Relaxed structures: Fd-3m TiW(100) [bcc (100)] on P4/mmm NbIr(110)

4 cells of TiW(100) on 5 of NbIr(110), with [01-1] along [1-1-2]; the film is strained by +0.6% and −3.8% in the plane and +2.2% along its normal. The learned potential PET-MAD placed the film on the substrate, for up to three pairs of terminations. DFT then relaxed up to 6 Å on each side of the interface, with the rest of the substrate held and the rest of the film rigid, and the same atoms of each slab alone.

The interface (30 Ir, 30 Nb, 32 Ti and 32 W atoms), relaxed in r2SCAN+rVV10:
124
Lattice="-7.714 4.0346 0 -3.857 -8.0692 0 0 0 38.4" pbc="T T F"
Nb -7.711 -6.048 7.406
Nb -3.854 -6.048 7.406
Nb -7.711 -2.013 7.406
Nb -3.854 -2.013 7.406
Nb -7.711 2.021 7.406
Ir -9.642 -4.032 7.508
Ir -5.785 -4.032 7.508
Ir -1.928 -4.032 7.508
Ir -5.785 0.002 7.508
Ir -1.928 0.002 7.508
Ir -5.788 -6.05 9.435
Ir -9.645 -2.016 9.435
Ir -5.788 -2.016 9.435
Ir -1.931 -2.016 9.435
Ir -5.788 2.019 9.435
Nb -3.855 -8.065 9.454
Nb -7.712 -4.031 9.454
Nb -3.855 -4.031 9.454
Nb -7.712 0.004 9.454
Nb -3.855 0.004 9.454
Nb -7.717 -6.048 11.472
Nb -3.86 -6.048 11.472
Ir -9.645 -4.033 11.482
Ir -5.788 -4.033 11.482
Ir -1.931 -4.033 11.482
Nb -7.717 -2.014 11.472
Nb -3.86 -2.014 11.472
Ir -5.788 0.002 11.482
Ir -1.931 0.002 11.482
Nb -7.717 2.021 11.472
Nb -3.876 -8.02 13.445
Nb -7.696 -0.046 13.445
Ir -5.826 -6.043 13.521
Nb -3.876 -4.065 13.511
Nb -7.697 -4.003 13.511
Ir -9.643 -2.017 13.487
Ir -5.745 -2.023 13.519
Ir -1.979 -2.03 13.501
Ir -5.735 2.032 13.5
Nb -3.856 0.002 13.555
Nb -7.712 2.019 15.259
Nb -3.81 -5.949 15.479
Ir -9.688 -3.992 15.539
Nb -7.758 -2.123 15.475
Ir -9.596 -0.043 15.537
Ir -5.745 -0.035 15.526
Ir -1.967 0.036 15.528
Ir -5.786 -4.032 15.582
Nb -3.801 -2.027 15.635
Nb -3.913 2.023 15.638
Ir -1.647 -2.007 17.411
Ir -6.065 2.005 17.418
Nb -3.934 -7.926 17.478
Ir -5.678 -5.98 17.487
Ir -5.888 -2.086 17.489
Nb -7.638 -0.144 17.468
Nb -7.873 -4.344 17.681
Nb -3.692 -3.731 17.683
Ir -9.637 -2.021 17.671
Nb -3.851 -0.008 17.822
Ti -3.808 -5.524 19.476
Ti -7.74 -2.555 19.473
Ti -1.852 -1.133 19.64
Ti -5.849 1.096 19.636
W -6.7 -6.206 19.758
W -10.347 -4.146 19.773
W -4.851 -1.896 19.761
W -8.915 0.087 19.776
Ti -5.777 -4.05 21.102
W -4.78 -7.154 21.337
W -8.562 -5.026 21.298
W -2.987 -3.075 21.302
Ti -9.63 -2.033 21.33
W -6.765 -0.948 21.347
Ti -3.846 -0.014 21.282
Ti -7.7 2.002 21.401
Ti -6.726 -6.042 22.854
W -3.878 -5.087 22.906
Ti -10.528 -4.061 22.894
W -7.67 -3.015 22.908
Ti -4.818 -2.061 22.857
W -1.918 -1.011 22.93
Ti -8.733 -0.007 22.897
W -5.771 0.979 22.932
Ti -4.804 -7.07 24.534
Ti -8.652 -5.057 24.532
W -5.773 -4.052 24.526
Ti -2.893 -3.047 24.532
W -9.631 -2.034 24.542
Ti -6.741 -1.034 24.535
W -3.844 -0.016 24.538
W -7.702 2.001 24.54
Ti -3.847 -5.061 26.148
Ti -7.704 -3.043 26.148
Ti -1.918 -1.026 26.148
Ti -5.775 0.991 26.148
W -6.737 -6.069 26.151
W -10.594 -4.052 26.151
W -4.809 -2.034 26.151
W -8.666 -0.017 26.151
W -4.81 -7.079 27.748
W -8.667 -5.062 27.748
W -2.881 -3.045 27.748
W -6.738 -1.027 27.748
Ti -5.776 -4.053 27.784
Ti -9.633 -2.036 27.784
Ti -3.847 -0.018 27.784
Ti -7.704 1.999 27.784
Ti -6.739 -6.072 29.395
W -3.845 -5.062 29.38
Ti -10.596 -4.055 29.395
W -7.702 -3.044 29.38
Ti -4.811 -2.037 29.395
W -1.916 -1.027 29.38
Ti -8.668 -0.02 29.395
W -5.773 0.99 29.38
W -5.771 -4.057 30.775
W -9.627 -2.04 30.775
W -3.842 -0.022 30.775
W -7.699 1.995 30.775
Ti -4.813 -7.072 31.033
Ti -8.67 -5.055 31.033
Ti -2.885 -3.038 31.033
Ti -6.742 -1.02 31.033

The strained slab of Fd-3m TiW(100) [bcc (100)] alone (32 Ti and 32 W atoms), relaxed in r2SCAN+rVV10:
64
Lattice="-7.714 4.0346 0 -3.857 -8.0692 0 0 0 25.6" pbc="T T F"
Ti -3.835 -5.064 7.181
Ti -7.692 -3.046 7.181
Ti -1.906 -1.029 7.181
Ti -5.764 0.988 7.181
W -6.728 -6.074 7.418
W -10.585 -4.057 7.418
W -4.799 -2.039 7.418
W -8.656 -0.022 7.418
Ti -5.763 -4.056 8.744
Ti -9.62 -2.038 8.744
Ti -3.834 -0.021 8.743
Ti -7.691 1.996 8.744
W -4.798 -7.082 8.794
W -8.655 -5.064 8.793
W -2.87 -3.047 8.794
W -6.727 -1.03 8.794
Ti -6.726 -6.073 10.356
W -3.834 -5.064 10.377
Ti -10.583 -4.056 10.356
W -7.691 -3.047 10.377
Ti -4.798 -2.038 10.357
W -1.905 -1.03 10.377
Ti -8.655 -0.021 10.357
W -5.762 0.987 10.377
Ti -4.798 -7.082 12.016
Ti -8.655 -5.065 12.016
W -5.762 -4.055 12.024
Ti -2.869 -3.048 12.016
W -9.619 -2.038 12.024
Ti -6.726 -1.03 12.016
W -3.834 -0.021 12.024
W -7.691 1.996 12.024
W -6.726 -6.073 13.607
Ti -3.836 -5.065 13.603
W -10.583 -4.056 13.607
Ti -7.692 -3.047 13.603
W -4.797 -2.039 13.607
Ti -1.907 -1.03 13.603
W -8.654 -0.021 13.607
Ti -5.764 0.987 13.603
W -4.799 -7.083 15.203
W -8.656 -5.066 15.203
Ti -5.764 -4.057 15.239
W -2.87 -3.049 15.203
Ti -9.621 -2.04 15.239
W -6.727 -1.032 15.203
Ti -3.836 -0.023 15.239
Ti -7.693 1.995 15.239
W -3.833 -5.066 16.835
W -7.69 -3.049 16.835
W -1.905 -1.031 16.835
W -5.762 0.986 16.835
Ti -6.728 -6.076 16.85
Ti -10.585 -4.059 16.85
Ti -4.8 -2.042 16.85
Ti -8.656 -0.024 16.85
W -5.759 -4.061 18.231
W -9.616 -2.044 18.231
W -3.831 -0.026 18.231
W -7.688 1.991 18.231
Ti -4.802 -7.077 18.488
Ti -8.659 -5.059 18.488
Ti -2.874 -3.042 18.488
Ti -6.73 -1.025 18.488
